Relaxed structures: Ca3GaO

In Ca3GaO, one Ga atom in 8 was replaced by Ge, Cd or In. All runs used one cell of 40 atoms, in which the atoms and the lattice relaxed.

Ca3GaO (Pm-3m), relaxed in r2SCAN+SOC:
{"group": "Pm-3m", "cell": {"a": 4.774}, "sites": [["Ca", "3c", 0, 0.5, 0.5], ["Ga", "1a", 0, 0, 0], ["O", "1b", 0.5, 0.5, 0.5]]}

Ge substituting for Ga in Ca3GaO (Pm-3m), 1 in 8, relaxed in r2SCAN:
{"group": "Pm-3m", "cell": {"a": 9.527}, "sites": [["Ca", "12i", 0, 0.2477, 0.2477], ["Ca", "12j", 0.2485, 0.2485, 0.5], ["Ga", "1b", 0.5, 0.5, 0.5], ["Ga", "3c", 0, 0.5, 0.5], ["Ga", "3d", 0, 0, 0.5], ["Ge", "1a", 0, 0, 0], ["O", "8g", 0.2491, 0.2491, 0.2491]]}

Ge substituting for Ga in Ca3GaO (Pm-3m), 1 in 8, relaxed in PBEsol:
{"group": "Pm-3m", "cell": {"a": 9.456}, "sites": [["Ca", "12i", 0, 0.2476, 0.2476], ["Ca", "12j", 0.2484, 0.2484, 0.5], ["Ga", "1b", 0.5, 0.5, 0.5], ["Ga", "3c", 0, 0.5, 0.5], ["Ga", "3d", 0, 0, 0.5], ["Ge", "1a", 0, 0, 0], ["O", "8g", 0.2491, 0.2491, 0.2491]]}

Ge substituting for Ga in Ca3GaO (Pm-3m), 1 in 8, relaxed in r2SCAN+SOC:
{"group": "Pm-3m", "cell": {"a": 9.527}, "sites": [["Ca", "12i", 0, 0.248, 0.248], ["Ca", "12j", 0.2486, 0.2486, 0.5], ["Ga", "1b", 0.5, 0.5, 0.5], ["Ga", "3c", 0, 0.5, 0.5], ["Ga", "3d", 0, 0, 0.5], ["Ge", "1a", 0, 0, 0], ["O", "8g", 0.2491, 0.2491, 0.2491]]}

Ge substituting for Ga in Ca3GaO (Pm-3m), 1 in 8, relaxed in HSE06:
{"group": "Pm-3m", "cell": {"a": 9.572}, "sites": [["Ca", "12i", 0, 0.2473, 0.2473], ["Ca", "12j", 0.2482, 0.2482, 0.5], ["Ga", "1b", 0.5, 0.5, 0.5], ["Ga", "3c", 0, 0.5, 0.5], ["Ga", "3d", 0, 0, 0.5], ["Ge", "1a", 0, 0, 0], ["O", "8g", 0.2489, 0.2489, 0.2489]]}

Cd substituting for Ga in Ca3GaO (Pm-3m), 1 in 8, relaxed in r2SCAN:
{"group": "Pm-3m", "cell": {"a": 9.569}, "sites": [["Ca", "12i", 0, 0.2534, 0.2534], ["Ca", "12j", 0.2514, 0.2514, 0.5], ["Cd", "1a", 0, 0, 0], ["Ga", "1b", 0.5, 0.5, 0.5], ["Ga", "3c", 0, 0.5, 0.5], ["Ga", "3d", 0, 0, 0.5], ["O", "8g", 0.2504, 0.2504, 0.2504]]}

Cd substituting for Ga in Ca3GaO (Pm-3m), 1 in 8, relaxed in PBEsol:
{"group": "Pm-3m", "cell": {"a": 9.496}, "sites": [["Ca", "12i", 0, 0.2533, 0.2533], ["Ca", "12j", 0.2514, 0.2514, 0.5], ["Cd", "1a", 0, 0, 0], ["Ga", "1b", 0.5, 0.5, 0.5], ["Ga", "3c", 0, 0.5, 0.5], ["Ga", "3d", 0, 0, 0.5], ["O", "8g", 0.2503, 0.2503, 0.2503]]}

Cd substituting for Ga in Ca3GaO (Pm-3m), 1 in 8, relaxed in r2SCAN+SOC:
{"group": "Pm-3m", "cell": {"a": 9.569}, "sites": [["Ca", "12i", 0, 0.2544, 0.2544], ["Ca", "12j", 0.2517, 0.2517, 0.5], ["Cd", "1a", 0, 0, 0], ["Ga", "1b", 0.5, 0.5, 0.5], ["Ga", "3c", 0, 0.5, 0.5], ["Ga", "3d", 0, 0, 0.5], ["O", "8g", 0.2502, 0.2502, 0.2502]]}

Cd substituting for Ga in Ca3GaO (Pm-3m), 1 in 8, relaxed in HSE06:
{"group": "Pm-3m", "cell": {"a": 9.619}, "sites": [["Ca", "12i", 0, 0.2527, 0.2527], ["Ca", "12j", 0.2511, 0.2511, 0.5], ["Cd", "1a", 0, 0, 0], ["Ga", "1b", 0.5, 0.5, 0.5], ["Ga", "3c", 0, 0.5, 0.5], ["Ga", "3d", 0, 0, 0.5], ["O", "8g", 0.2507, 0.2507, 0.2507]]}

In substituting for Ga in Ca3GaO (Pm-3m), 1 in 8, relaxed in r2SCAN:
{"group": "Pm-3m", "cell": {"a": 9.571}, "sites": [["Ca", "12i", 0, 0.2519, 0.2519], ["Ca", "12j", 0.2506, 0.2506, 0.5], ["Ga", "1b", 0.5, 0.5, 0.5], ["Ga", "3c", 0, 0.5, 0.5], ["Ga", "3d", 0, 0, 0.5], ["In", "1a", 0, 0, 0], ["O", "8g", 0.2507, 0.2507, 0.2507]]}

In substituting for Ga in Ca3GaO (Pm-3m), 1 in 8, relaxed in PBEsol:
{"group": "Pm-3m", "cell": {"a": 9.498}, "sites": [["Ca", "12i", 0, 0.2519, 0.2519], ["Ca", "12j", 0.2506, 0.2506, 0.5], ["Ga", "1b", 0.5, 0.5, 0.5], ["Ga", "3c", 0, 0.5, 0.5], ["Ga", "3d", 0, 0, 0.5], ["In", "1a", 0, 0, 0], ["O", "8g", 0.2507, 0.2507, 0.2507]]}

In substituting for Ga in Ca3GaO (Pm-3m), 1 in 8, relaxed in r2SCAN+SOC:
{"group": "Pm-3m", "cell": {"a": 9.57}, "sites": [["Ca", "12i", 0, 0.2521, 0.2521], ["Ca", "12j", 0.2507, 0.2507, 0.5], ["Ga", "1b", 0.5, 0.5, 0.5], ["Ga", "3c", 0, 0.5, 0.5], ["Ga", "3d", 0, 0, 0.5], ["In", "1a", 0, 0, 0], ["O", "8g", 0.2507, 0.2507, 0.2507]]}

In substituting for Ga in Ca3GaO (Pm-3m), 1 in 8, relaxed in HSE06:
{"group": "Pm-3m", "cell": {"a": 9.618}, "sites": [["Ca", "12i", 0, 0.2518, 0.2518], ["Ca", "12j", 0.2506, 0.2506, 0.5], ["Ga", "1b", 0.5, 0.5, 0.5], ["Ga", "3c", 0, 0.5, 0.5], ["Ga", "3d", 0, 0, 0.5], ["In", "1a", 0, 0, 0], ["O", "8g", 0.2507, 0.2507, 0.2507]]}
